Relaxed crystal structures

PtGaO4 (I41md), relaxed in r2SCAN:
{"group": "I4_1md", "cell": {"a": 6.37, "c": 6.157}, "sites": [["Pt", "4a", 0, 0, 0], ["Ga", "4a", 0, 0, 0.4854], ["O", "8b", 0, 0.3043, 0.4951], ["O", "8b", 0, 0.3068, 0.9935]]}

PtGaO4 (Cmmm), relaxed in r2SCAN:
{"group": "Cmmm", "cell": {"a": 6.329, "b": 6.519, "c": 3.055}, "sites": [["Pt", "2a", 0, 0, 0], ["Ga", "2c", 0.5, 0, 0.5], ["O", "4g", 0.3087, 0, 0], ["O", "4j", 0, 0.191, 0.5]]}

TbGa3(BO3)4 (R32), relaxed in r2SCAN:
{"group": "R32", "cell": {"a": 9.455, "c": 7.438}, "sites": [["Tb", "3a", 0, 0, 0], ["Ga", "9d", 0.5511, 0, 0], ["B", "3b", 0, 0, 0.5], ["B", "9e", 0.4464, 0, 0.5], ["O", "9e", 0.5918, 0, 0.5], ["O", "9e", 0.8543, 0, 0.5], ["O", "18f", 0.0272, 0.2126, 0.1837]]}
